Relaxed structures from a DFT study of an O vacancy holding one H in amorphous In-Ga oxide (In:Ga = 1:1)

They can include metastable forms and reference structures, such as a clean host or a free molecule. Learned potentials proposed many of the starting structures, and made any amorphous part.

A periodic cell (Ga36HIn36O107, charge +1), relaxed in r2SCAN:
180
Lattice="13.2648 0 0 0 13.2648 0 0 0 13.2648" pbc="T T T"
In 3.359 3.478 0.215
O 7.834 4.494 0.159
In 3.805 0.377 0.257
Ga 6.808 2.87 0.278
O 1.265 3.797 0.376
O 7.64 11.897 0.627
Ga 6.946 6.005 0.662
O 7.995 7.551 0.654
O 8.169 1.738 0.838
In 12.844 2.521 0.914
O 11.824 8.216 0.876
In 7.507 9.674 0.886
O 9.551 9.628 1.041
O 5.269 3.252 1.148
O 3.35 5.257 1.414
O 2.785 1.687 1.498
O 10.733 2.582 1.522
In 0.529 8.513 1.541
In 4.108 10.068 1.472
O 4.48 12.092 1.451
O 10.221 5.385 1.577
O 4.12 8.025 1.606
Ga 10.44 11.25 1.648
In 0.905 12.119 1.617
In 9.96 7.533 1.655
O 1.924 10.134 1.702
Ga 6.282 12.199 1.864
O 13.236 0.72 1.968
O 12.307 11.29 2.19
O 9.956 12.949 2.28
In 1.488 4.874 2.423
O 6.451 5.884 2.455
O 0.69 6.751 2.533
O 6.626 10.515 2.626
O 13.162 3.586 2.711
In 8.459 1.084 2.839
Ga 10.285 3.89 2.782
O 6.51 0.418 2.874
In 4.932 4.306 2.902
In 11.628 0.405 3.232
Ga 2.493 1.874 3.276
O 10.362 10.226 3.431
O 2.941 3.645 3.55
In 4.329 7.64 3.628
O 9.113 7.566 3.643
O 1.667 12.127 3.597
O 8.929 2.961 3.7
O 0.184 9.217 3.718
O 4.208 9.904 3.686
Ga 7.345 6.786 3.797
Ga 12.137 10.495 3.934
In 2.145 10.11 3.993
O 5.945 3.035 4.333
O 11.017 4.583 4.322
O 3.563 0.926 4.422
O 4.412 5.691 4.383
O 6.247 8.089 4.434
O 1.058 1.679 4.637
O 11.357 1.899 4.6
In 0.411 7.17 4.581
O 2.478 7.951 4.623
In 5.585 0.957 4.675
In 6.081 10.279 4.677
In 12.842 3.47 4.76
O 1.151 5.195 4.783
Ga 9.64 9.262 4.796
O 12.404 12.233 4.79
O 8.799 0.559 4.927
Ga 0.802 13.088 4.879
O 7.834 5.519 5.057
Ga 2.936 5.081 5.331
In 9.948 6.078 5.261
O 11.768 7.119 5.306
Ga 9.617 2.197 5.379
O 8.191 10.246 5.51
O 6.123 12.334 5.487
Ga 6.914 3.987 5.554
O 11.45 9.883 5.737
O 2.221 10.073 6.082
In 2.681 1.608 6.248
In 8.142 12.31 6.198
O 9.527 8.045 6.3
O 8.006 2.795 6.436
Ga 2.587 8.239 6.53
O 1.688 13.024 6.505
O 2.733 3.694 6.559
O 3.373 6.471 6.702
O 4.71 1.521 6.833
O 5.907 9.502 6.809
O 12.887 3.949 6.9
O 0.82 7.741 6.907
In 11.741 11.544 6.913
O 5.745 4.387 7.029
In 11.622 8.189 7.072
O 12.228 0.271 7.222
O 10.413 2.435 7.159
O 9.929 5.272 7.221
In 7.782 8.749 7.167
Ga 2.141 11.416 7.262
O 9.885 12.408 7.349
In 5.202 6.345 7.567
Ga 1.269 3.788 7.739
Ga 11.206 4.019 7.724
O 7.19 6.839 7.846
O 3.893 11.642 7.786
Ga 5.008 2.999 7.989
Ga 10.612 0.799 8.091
O 3.542 8.737 8.117
Ga 4.827 10.095 8.112
O 0.481 11.287 8.15
O 7.129 12.26 8.12
In 5.288 13.197 8.117
O 1.536 2.007 8.202
Ga 8.065 2.566 8.285
Ga 8.604 5.745 8.475
Ga 0.776 6.811 8.499
O 12.222 6.852 8.549
H 8.476 9.7 8.649
O 11.347 9.825 8.58
In 0.269 0.304 8.739
O 6.361 2.039 8.838
O 1.696 5.247 8.827
O 8.97 1.129 8.986
O 3.816 3.454 9.343
O 8.36 4.087 9.294
O 11.402 4.196 9.536
O 9.514 7.009 9.462
Ga 8.217 12.792 9.549
O 4.732 6.126 9.638
Ga 9.779 10.017 9.61
O 4.19 0.628 9.701
O 11.656 0.954 9.738
O 1.299 8.001 9.843
In 13.163 10.057 9.791
Ga 3.229 5.084 9.972
O 4.959 10.205 9.965
O 9.658 11.768 10.121
In 2.534 1.929 10.229
In 3.091 9.041 10.153
O 1.52 0.145 10.302
In 11.33 6.184 10.286
O 0.773 3.065 10.823
O 1.773 10.445 10.809
In 5.62 1.402 10.93
In 11.896 2.725 10.926
O 6.964 12.952 10.864
O 7.558 5.855 10.987
O 6.911 8.211 10.952
O 12.745 11.746 10.999
Ga 5.831 6.635 11.077
Ga 8.678 7.402 11.136
O 13.245 5.993 11.19
O 12.385 8.724 11.237
O 9.521 9.109 11.2
Ga 8.091 4.121 11.283
Ga 5.637 9.408 11.469
Ga 1.262 12.073 11.492
In 11.035 12.834 11.516
Ga 0.567 7.654 11.586
O 4.234 8.065 11.567
O 6.746 2.945 11.656
O 2.709 5.133 11.737
O 3.642 1.98 12.044
O 9.736 3.45 11.985
Ga 0.772 4.519 11.988
O 9.259 0.53 12.114
O 10.16 6.422 12.061
O 11.709 1.397 12.586
In 11.019 9.461 12.635
Ga 7.577 13.212 12.632
O 12.151 4.122 12.682
O 5.461 6.077 12.799
O 5.882 0.771 13.026
Ga 10.47 4.872 13.073
O 1.59 7.799 13.051
O 10.964 11.457 13.104
O 1.96 12.528 13.11
Ga 9.869 1.909 13.208
O 5.689 9.963 13.17
In 3.509 6.83 13.263

A periodic cell (Ga36HIn36O107, charge +1), relaxed in HSE06:
180
Lattice="13.2648 0 0 0 13.2648 0 0 0 13.2648" pbc="T T T"
In 3.337 3.445 0.248
O 7.815 4.518 0.171
In 3.799 0.361 0.252
Ga 6.813 2.904 0.295
O 1.249 3.781 0.365
O 7.615 11.893 0.621
Ga 6.935 6.023 0.688
O 7.983 7.565 0.737
O 8.159 1.749 0.84
In 12.828 2.527 0.914
O 11.807 8.231 0.902
In 7.499 9.678 0.913
O 9.541 9.642 1.039
O 5.263 3.257 1.156
O 3.327 5.244 1.386
O 4.476 12.069 1.43
O 2.795 1.659 1.503
O 10.727 2.621 1.488
In 0.527 8.496 1.54
In 4.089 10.056 1.473
O 10.217 5.402 1.565
O 4.082 8.02 1.615
Ga 10.45 11.248 1.643
In 0.899 12.116 1.618
In 9.952 7.547 1.682
O 1.907 10.125 1.701
O 13.212 0.714 1.942
Ga 6.268 12.193 1.863
O 12.302 11.31 2.207
O 9.96 12.936 2.3
In 1.489 4.879 2.426
O 6.442 5.869 2.477
O 0.69 6.75 2.544
O 6.632 10.525 2.639
O 13.18 3.583 2.709
In 8.459 1.067 2.83
Ga 10.267 3.898 2.767
O 6.513 0.413 2.867
In 4.926 4.293 2.913
In 11.643 0.376 3.233
Ga 2.496 1.872 3.275
O 10.381 10.188 3.432
O 2.937 3.638 3.512
In 4.32 7.642 3.627
O 1.67 12.118 3.585
O 8.937 2.938 3.684
O 9.115 7.552 3.663
O 0.193 9.22 3.723
O 4.205 9.9 3.679
Ga 7.34 6.777 3.809
Ga 12.143 10.489 3.94
In 2.147 10.107 3.994
O 5.942 3.023 4.345
O 11.01 4.583 4.302
O 3.571 0.942 4.43
O 4.379 5.691 4.358
O 6.235 8.086 4.42
O 1.065 1.666 4.625
O 11.358 1.888 4.569
In 0.416 7.173 4.584
O 2.481 7.955 4.635
In 5.585 0.94 4.66
In 12.831 3.46 4.739
In 6.081 10.27 4.675
O 1.159 5.205 4.778
Ga 9.645 9.261 4.808
O 12.421 12.228 4.793
O 8.783 0.553 4.923
Ga 0.821 13.078 4.876
O 7.841 5.507 5.058
Ga 2.93 5.111 5.35
In 9.963 6.077 5.258
O 11.783 7.115 5.324
Ga 9.62 2.177 5.362
O 8.196 10.24 5.515
O 6.14 12.322 5.45
Ga 6.923 3.974 5.555
O 11.459 9.886 5.752
O 2.241 10.085 6.077
In 2.681 1.612 6.246
In 8.137 12.306 6.193
O 9.535 8.047 6.308
O 8.021 2.799 6.441
O 2.721 3.696 6.542
Ga 2.593 8.251 6.538
O 1.71 13.023 6.492
O 3.414 6.492 6.702
O 5.928 9.515 6.827
O 4.696 1.508 6.855
O 12.888 3.933 6.875
O 0.837 7.739 6.916
In 11.742 11.54 6.92
O 5.745 4.37 7.029
O 10.434 2.412 7.128
In 11.625 8.193 7.075
O 12.235 0.244 7.246
O 9.943 5.256 7.205
In 7.79 8.747 7.17
Ga 2.154 11.421 7.262
O 9.886 12.408 7.332
In 5.22 6.312 7.587
Ga 1.266 3.787 7.727
Ga 11.21 3.992 7.7
O 7.197 6.833 7.827
O 3.904 11.645 7.802
Ga 5.003 2.989 7.996
Ga 10.615 0.793 8.086
O 3.526 8.767 8.129
Ga 4.832 10.095 8.121
O 7.122 12.3 8.11
In 5.276 13.205 8.147
O 1.531 2.009 8.197
O 0.501 11.293 8.156
Ga 8.054 2.563 8.286
Ga 8.611 5.731 8.445
Ga 0.78 6.829 8.513
O 12.229 6.891 8.57
H 8.482 9.694 8.648
O 11.361 9.84 8.586
In 0.266 0.311 8.758
O 6.358 2.05 8.849
O 1.692 5.253 8.807
O 8.975 1.134 8.973
O 3.8 3.463 9.33
O 8.353 4.088 9.284
O 9.519 6.978 9.442
O 11.41 4.172 9.512
Ga 8.217 12.806 9.541
O 4.736 6.116 9.646
Ga 9.794 10.03 9.609
O 4.201 0.652 9.723
O 11.656 0.967 9.732
In 13.166 10.094 9.806
O 1.315 8 9.861
Ga 3.216 5.091 9.965
O 4.969 10.192 9.975
O 9.651 11.776 10.12
In 2.538 1.942 10.232
In 3.088 9.061 10.161
O 1.534 0.163 10.299
In 11.327 6.141 10.261
O 0.775 3.074 10.811
O 1.778 10.469 10.8
In 11.916 2.722 10.919
O 6.973 12.977 10.859
In 5.623 1.41 10.953
O 7.552 5.854 10.986
O 6.916 8.205 10.968
O 12.753 11.798 10.979
Ga 5.832 6.633 11.086
Ga 8.687 7.391 11.096
O 13.225 6.002 11.195
O 9.547 9.089 11.177
Ga 8.081 4.125 11.278
O 12.431 8.795 11.279
Ga 5.632 9.392 11.483
Ga 1.27 12.093 11.487
In 11.031 12.837 11.531
Ga 0.562 7.657 11.585
O 4.22 8.068 11.562
O 6.748 2.946 11.673
O 2.689 5.146 11.72
O 9.715 3.468 11.989
Ga 0.776 4.524 11.979
O 10.162 6.412 12.026
O 9.258 0.517 12.14
O 3.628 1.983 12.056
O 11.695 1.41 12.571
In 11.006 9.447 12.642
Ga 7.567 13.211 12.634
O 12.145 4.12 12.659
O 5.464 6.115 12.814
O 5.86 0.746 13.016
Ga 10.475 4.881 13.066
O 1.577 7.778 13.057
O 10.983 11.44 13.099
O 1.953 12.521 13.116
Ga 9.855 1.928 13.193
O 5.687 9.929 13.188
In 3.5 6.826 13.263

A periodic cell (Ga36In36O108), relaxed in r2SCAN:
180
Lattice="13.2648 0 0 0 13.2648 0 0 0 13.2648" pbc="T T T"
O 7.857 4.516 0.112
In 3.823 0.371 0.23
In 3.369 3.47 0.214
Ga 6.84 2.888 0.269
O 1.277 3.797 0.375
Ga 6.942 5.997 0.649
O 7.656 11.866 0.595
O 7.98 7.54 0.697
O 8.194 1.815 0.893
In 12.853 2.52 0.915
O 11.83 8.212 0.886
In 7.499 9.652 0.851
O 9.546 9.619 1.03
O 5.286 3.23 1.131
O 3.365 5.251 1.406
O 4.481 12.09 1.43
O 2.8 1.672 1.482
O 10.756 2.577 1.537
In 0.537 8.494 1.542
In 4.122 10.062 1.451
O 10.219 5.374 1.575
O 4.135 8.015 1.568
In 0.908 12.113 1.614
In 9.962 7.528 1.651
O 1.921 10.126 1.688
Ga 10.438 11.235 1.654
Ga 6.292 12.192 1.823
O 13.256 0.722 1.969
O 12.3 11.331 2.231
O 9.946 12.934 2.285
In 1.509 4.871 2.432
O 6.464 5.812 2.437
O 0.696 6.742 2.547
O 6.591 10.495 2.571
O 13.195 3.571 2.715
O 6.508 0.414 2.829
In 8.457 1.083 2.847
Ga 10.286 3.881 2.788
In 4.939 4.265 2.901
In 11.639 0.37 3.222
Ga 2.479 1.85 3.258
O 10.375 10.179 3.413
O 2.947 3.615 3.532
O 9.119 7.531 3.63
In 4.318 7.617 3.589
O 1.661 12.12 3.599
O 8.939 2.96 3.723
O 0.182 9.21 3.716
O 4.194 9.883 3.65
Ga 7.352 6.745 3.765
In 2.143 10.101 3.98
Ga 12.133 10.484 3.958
O 5.958 2.995 4.325
O 11.041 4.587 4.308
O 6.245 8.061 4.329
O 3.558 0.912 4.407
O 4.405 5.671 4.36
In 5.581 0.914 4.643
O 1.055 1.66 4.638
O 11.362 1.877 4.586
In 0.412 7.164 4.602
O 2.487 7.939 4.611
In 6.076 10.238 4.633
In 12.845 3.452 4.756
O 1.166 5.186 4.78
Ga 9.616 9.237 4.778
O 12.397 12.22 4.816
O 8.791 0.544 4.917
Ga 0.793 13.066 4.894
O 7.838 5.488 5.037
Ga 2.945 5.086 5.343
In 9.951 6.066 5.257
O 11.778 7.102 5.337
Ga 9.625 2.166 5.387
O 8.166 10.229 5.434
O 6.119 12.288 5.396
Ga 6.929 3.953 5.546
O 11.43 9.876 5.74
O 2.219 10.069 6.065
In 2.675 1.604 6.231
In 8.129 12.266 6.162
O 9.507 8.023 6.271
O 8.012 2.771 6.449
Ga 2.608 8.238 6.516
O 1.699 13.014 6.507
O 2.735 3.688 6.556
O 3.393 6.466 6.695
O 5.84 9.406 6.711
O 4.694 1.522 6.829
O 12.893 3.936 6.893
O 0.848 7.726 6.886
O 5.732 4.377 6.99
In 11.7 11.514 6.956
In 11.557 8.185 7.093
O 12.222 0.233 7.248
O 10.435 2.417 7.151
O 9.939 5.255 7.212
In 7.772 8.762 7.19
Ga 2.151 11.399 7.259
O 9.858 12.43 7.344
In 5.228 6.346 7.544
Ga 1.271 3.777 7.74
Ga 11.21 4.004 7.721
O 7.205 6.799 7.821
O 3.908 11.62 7.768
Ga 4.993 3.012 7.97
O 7.098 12.423 8.012
Ga 10.61 0.795 8.112
O 3.537 8.744 8.104
Ga 4.866 10.071 8.065
In 5.239 13.21 8.127
O 1.536 1.997 8.202
O 0.512 11.282 8.168
Ga 8.058 2.525 8.297
Ga 8.607 5.725 8.469
Ga 0.786 6.818 8.479
O 12.236 6.863 8.551
O 11.361 9.831 8.583
O 8.223 9.962 8.706
In 0.274 0.288 8.754
O 1.693 5.244 8.817
O 6.337 2.078 8.852
O 8.974 1.11 9.015
O 3.8 3.456 9.328
O 8.398 4.055 9.283
O 9.54 6.988 9.44
Ga 8.252 12.681 9.448
O 11.427 4.194 9.53
O 4.742 6.115 9.619
Ga 9.74 10.033 9.618
O 4.184 0.615 9.735
O 11.675 0.974 9.743
O 1.323 7.984 9.838
In 13.157 10.06 9.796
O 4.966 10.194 9.925
Ga 3.23 5.092 9.955
In 3.101 9.053 10.132
O 9.746 11.812 10.142
In 2.541 1.931 10.236
O 1.536 0.143 10.311
In 11.343 6.18 10.283
O 0.779 3.06 10.833
O 1.774 10.427 10.831
O 6.995 12.895 10.785
In 5.665 1.383 10.908
In 11.893 2.727 10.935
O 7.571 5.842 10.927
O 6.923 8.181 11.021
O 12.759 11.757 10.999
Ga 5.844 6.617 11.062
Ga 8.692 7.41 11.092
O 13.251 5.989 11.196
O 12.415 8.724 11.25
O 9.558 9.088 11.223
Ga 8.111 4.114 11.259
Ga 5.653 9.41 11.427
O 4.243 8.059 11.541
Ga 1.272 12.065 11.494
In 11.04 12.837 11.531
Ga 0.592 7.649 11.575
O 6.774 2.93 11.652
O 2.715 5.134 11.724
O 3.669 1.984 12.042
O 9.751 3.432 11.979
Ga 0.778 4.517 11.99
O 10.157 6.406 12.051
O 9.256 0.516 12.17
Ga 7.58 13.121 12.546
O 11.711 1.395 12.596
In 11.034 9.456 12.636
O 12.157 4.122 12.689
O 5.464 6.043 12.778
O 5.916 0.712 12.979
Ga 10.462 4.863 13.069
O 1.597 7.774 13.055
O 5.684 9.978 13.128
O 11.007 11.448 13.125
O 1.968 12.526 13.111
Ga 9.866 1.904 13.233
In 3.519 6.817 13.234

A periodic cell (Ga36HIn36O107, charge -1), relaxed in r2SCAN:
180
Lattice="13.2648 0 0 0 13.2648 0 0 0 13.2648" pbc="T T T"
In 3.81 0.269 0.104
O 8.008 4.691 0.198
Ga 6.918 3.168 0.309
In 3.292 3.387 0.284
O 1.19 3.732 0.41
Ga 7.015 6.149 0.75
O 7.648 11.953 0.733
O 8.076 1.824 0.781
In 12.686 2.535 0.923
O 11.831 8.276 0.86
In 7.487 9.705 0.921
O 9.564 9.838 0.898
O 8.055 7.664 0.965
O 5.296 3.191 1.103
In 4.082 10.045 1.337
O 2.829 1.536 1.446
O 10.59 2.684 1.425
O 3.325 5.193 1.407
Ga 10.469 11.421 1.353
O 4.49 12.079 1.404
O 4.035 8.008 1.543
In 0.551 8.447 1.52
O 1.87 10.146 1.626
In 0.826 12.101 1.6
O 10.277 5.497 1.65
O 13.124 0.7 1.924
In 10.062 7.757 1.916
Ga 6.26 12.187 1.948
O 9.942 12.983 2.192
O 12.145 11.341 2.276
In 1.457 4.816 2.466
O 6.458 5.718 2.472
O 0.696 6.713 2.573
O 13.054 3.592 2.724
O 6.681 10.543 2.688
O 6.462 0.486 2.825
In 8.428 1.128 2.75
Ga 10.272 3.954 2.774
In 4.888 4.227 2.891
Ga 2.498 1.728 3.227
In 11.604 0.288 3.302
O 10.478 9.484 3.332
O 2.897 3.503 3.413
In 4.277 7.6 3.548
O 1.641 12.125 3.55
O 4.198 9.9 3.552
O 8.925 2.961 3.681
O 0.237 9.201 3.691
Ga 7.294 6.646 3.837
O 9.041 7.359 3.762
Ga 12.059 10.32 3.905
In 2.175 10.107 3.957
O 6.193 8.019 4.212
O 4.321 5.635 4.325
O 3.568 0.87 4.434
O 5.899 3.003 4.357
O 10.98 4.497 4.394
O 1.042 1.602 4.615
O 11.346 1.813 4.649
In 0.46 7.155 4.628
O 2.511 7.929 4.645
In 5.591 0.936 4.683
In 6.083 10.162 4.673
O 8.809 0.521 4.809
In 12.82 3.401 4.771
O 1.19 5.148 4.804
O 12.407 12.145 4.814
Ga 9.599 9.108 4.888
Ga 0.803 13.006 4.912
O 7.781 5.428 5.138
Ga 9.582 2.154 5.348
In 9.931 6.041 5.286
O 11.813 7.046 5.342
Ga 2.948 5.146 5.448
O 8.251 10.257 5.432
O 6.132 12.333 5.443
Ga 6.862 3.926 5.606
O 11.404 9.86 5.693
O 2.294 10.064 6.044
In 8.129 12.28 6.104
In 2.664 1.584 6.238
O 7.94 2.665 6.436
O 9.515 7.97 6.39
O 1.767 12.962 6.482
O 2.734 3.671 6.586
Ga 2.682 8.27 6.568
O 5.926 9.413 6.614
O 3.456 6.49 6.741
O 4.697 1.513 6.859
O 12.877 3.861 6.906
O 0.917 7.709 6.903
In 11.724 11.473 6.914
O 5.705 4.399 7.046
In 11.587 8.124 7.088
O 10.327 2.367 7.214
O 9.94 5.187 7.201
O 9.866 12.429 7.22
O 12.242 0.16 7.331
Ga 2.287 11.373 7.272
In 7.88 8.98 7.543
In 5.292 6.426 7.635
Ga 11.198 3.947 7.729
O 4.049 11.527 7.745
Ga 1.256 3.743 7.768
O 7.265 6.874 7.822
Ga 4.991 3.004 7.987
Ga 10.573 0.72 8.113
O 7.099 12.218 8.094
In 5.259 13.161 8.127
O 1.504 1.958 8.225
O 3.628 8.749 8.181
Ga 5.072 9.979 8.19
O 0.657 11.226 8.172
Ga 8.101 2.481 8.295
Ga 8.619 5.754 8.403
Ga 0.843 6.8 8.502
O 11.479 9.797 8.479
O 12.287 6.812 8.556
O 1.739 5.204 8.839
In 0.228 0.123 8.896
O 6.367 2.083 8.881
H 6.409 9.28 8.905
O 8.882 0.973 9.044
O 8.349 4.079 9.237
Ga 9.697 9.91 9.318
O 3.87 3.424 9.427
O 9.575 6.954 9.419
O 11.399 4.197 9.524
Ga 8.258 12.496 9.504
O 4.228 0.663 9.708
O 11.602 1.008 9.742
O 4.819 6.087 9.668
In 13.214 9.993 9.746
O 1.381 7.991 9.831
O 9.876 11.709 9.892
Ga 3.296 5.105 10.007
O 4.774 10.444 10.143
In 2.47 1.932 10.208
O 1.687 0.052 10.287
In 11.364 6.183 10.308
In 3.189 9.092 10.263
O 12.793 11.889 10.702
In 5.481 1.755 10.886
O 0.701 2.991 10.877
O 7.496 5.99 10.92
In 11.801 2.761 10.954
Ga 8.683 7.469 11.027
O 9.601 9.121 11.047
O 1.687 10.308 11.01
O 7.256 11.733 10.972
Ga 8.069 4.254 11.143
O 6.962 8.423 11.128
O 0.019 5.962 11.186
Ga 5.77 6.916 11.178
O 12.418 8.672 11.195
Ga 6.177 10.141 11.271
In 10.99 12.834 11.371
Ga 0.63 7.637 11.55
O 4.11 7.827 11.547
Ga 1.258 12.016 11.476
O 6.712 3.146 11.707
O 2.702 5.012 11.754
O 9.64 3.463 11.91
O 9.078 0.432 11.998
O 3.599 1.99 12.036
Ga 0.748 4.477 12.01
O 10.113 6.426 12.026
O 5.813 0.448 12.504
In 11.001 9.396 12.544
Ga 7.475 12.893 12.464
O 11.519 1.365 12.559
O 12.052 4.135 12.682
O 5.571 6.148 12.883
O 11.243 11.459 12.932
Ga 9.711 1.887 13.092
Ga 10.308 4.908 13.134
O 1.56 7.682 13.076
O 5.732 10.014 13.087
O 1.894 12.524 13.099
In 3.507 6.733 13.239

A periodic cell (Ga36HIn36O107, charge -1), relaxed in HSE06:
180
Lattice="13.2648 0 0 0 13.2648 0 0 0 13.2648" pbc="T T T"
In 3.822 0.229 0.077
Ga 6.933 3.172 0.385
In 3.287 3.322 0.427
O 1.197 3.694 0.43
O 7.979 4.686 0.4
O 7.666 11.947 0.723
O 8.093 1.799 0.796
Ga 6.998 6.17 0.818
In 12.681 2.554 0.936
O 11.84 8.295 0.858
In 7.518 9.708 0.882
O 9.58 9.831 0.921
O 8.069 7.675 0.974
O 5.309 3.206 1.186
O 10.596 2.72 1.395
O 3.319 5.212 1.391
In 4.172 10.026 1.385
Ga 10.475 11.42 1.372
O 4.533 12.041 1.355
O 2.84 1.42 1.463
In 0.566 8.458 1.486
O 4.058 8.017 1.583
O 1.913 10.162 1.62
In 0.857 12.136 1.572
O 10.324 5.516 1.657
O 13.104 0.704 1.874
In 10.068 7.77 1.918
Ga 6.286 12.178 1.939
O 12.179 11.349 2.246
O 9.952 12.948 2.273
In 1.473 4.817 2.482
O 0.688 6.7 2.504
O 6.358 5.869 2.55
O 6.599 10.477 2.616
O 13.07 3.597 2.739
O 6.49 0.469 2.82
In 8.454 1.111 2.764
Ga 10.264 3.961 2.766
In 4.886 4.261 2.954
Ga 2.522 1.672 3.24
In 11.655 0.27 3.296
O 2.912 3.45 3.269
O 10.526 9.471 3.331
O 1.674 12.186 3.507
In 4.287 7.613 3.597
O 0.244 9.189 3.608
O 4.217 9.887 3.629
O 8.938 2.945 3.666
O 9.03 7.388 3.78
Ga 7.279 6.707 3.918
In 2.171 10.142 3.861
Ga 12.097 10.324 3.884
O 5.896 3.023 4.413
O 10.97 4.486 4.395
O 4.258 5.655 4.368
O 6.154 8.036 4.426
O 3.615 0.892 4.477
In 0.422 7.145 4.527
O 1.074 1.583 4.613
O 11.339 1.8 4.609
O 2.466 7.934 4.624
In 5.637 0.935 4.675
In 6.151 10.181 4.693
In 12.807 3.372 4.759
O 1.214 5.182 4.788
O 12.448 12.135 4.783
O 8.735 0.564 4.864
Ga 9.65 9.121 4.888
Ga 0.847 12.981 4.933
O 7.803 5.421 5.125
Ga 9.578 2.167 5.342
In 9.943 6.045 5.279
O 11.806 7.059 5.291
O 8.294 10.283 5.35
O 6.183 12.305 5.351
Ga 2.918 5.284 5.563
Ga 6.834 3.973 5.668
O 11.461 9.862 5.687
O 2.032 10.146 5.901
In 8.133 12.263 6.122
In 2.69 1.584 6.255
O 9.581 7.998 6.397
O 7.938 2.734 6.484
Ga 2.493 8.359 6.501
O 1.748 12.972 6.535
O 2.732 3.705 6.571
O 3.396 6.643 6.826
O 6.138 9.641 6.81
O 4.696 1.551 6.923
O 12.901 3.833 6.882
O 0.791 7.718 6.911
In 11.744 11.46 6.915
O 5.658 4.479 7.086
In 11.684 8.112 7.064
O 10.354 2.353 7.167
O 10.007 5.182 7.188
O 9.871 12.391 7.242
O 12.217 0.167 7.262
Ga 2.254 11.285 7.28
In 7.979 8.869 7.599
O 4.036 11.677 7.603
Ga 11.228 3.912 7.708
Ga 1.275 3.745 7.757
In 5.293 6.5 7.793
O 7.365 6.813 7.764
Ga 4.979 3.06 8.017
Ga 4.877 10.044 8.033
Ga 10.581 0.716 8.086
O 3.115 9.316 8.053
O 0.574 11.255 8.148
O 7.099 12.347 8.089
O 1.531 1.969 8.215
In 5.243 13.222 8.206
Ga 8.072 2.482 8.321
Ga 8.688 5.721 8.383
Ga 0.849 6.793 8.518
H 5.205 8.148 8.531
O 11.463 9.767 8.488
O 12.295 6.806 8.591
In 0.285 0.179 8.743
O 1.737 5.194 8.841
O 6.342 2.14 8.944
O 8.909 0.998 9.039
O 8.373 4.074 9.251
O 3.814 3.379 9.441
O 9.606 6.899 9.447
Ga 9.728 9.892 9.371
O 11.422 4.133 9.511
Ga 8.272 12.526 9.492
O 11.646 0.972 9.703
In 13.222 10.024 9.746
O 4.245 0.621 9.836
O 4.875 5.883 9.793
O 1.439 7.935 9.851
O 4.979 10.277 9.899
O 9.858 11.691 9.902
Ga 3.271 5.057 10.061
O 1.611 0.079 10.246
In 3.227 9.085 10.204
In 2.474 1.907 10.252
In 11.382 6.103 10.31
O 12.78 11.824 10.79
In 5.47 1.805 10.949
In 11.873 2.714 10.936
O 0.733 2.996 10.883
O 6.997 8.388 10.946
O 1.786 10.377 10.865
O 7.262 11.739 10.949
O 7.53 5.968 11.034
Ga 8.725 7.421 11.038
Ga 8.072 4.231 11.137
O 9.63 9.086 11.078
O 0.003 5.958 11.239
Ga 5.786 6.895 11.178
O 12.504 8.745 11.236
Ga 6.274 10.103 11.196
Ga 1.256 12.024 11.434
In 10.997 12.835 11.356
Ga 0.656 7.622 11.545
O 4.126 7.836 11.502
O 6.727 3.156 11.775
O 2.66 5.048 11.782
O 9.064 0.444 11.965
O 9.611 3.506 11.962
Ga 0.776 4.469 12.037
O 10.164 6.401 12.03
O 3.598 2.014 12.091
O 5.817 0.438 12.508
O 11.493 1.366 12.525
Ga 7.481 12.89 12.455
In 11.039 9.419 12.553
O 12.073 4.096 12.665
O 5.585 6.237 12.92
O 11.163 11.478 12.929
O 5.798 9.981 12.993
Ga 9.7 1.903 13.067
O 1.601 7.732 13.06
O 1.911 12.504 13.057
Ga 10.358 4.904 13.152
In 3.525 6.755 13.242
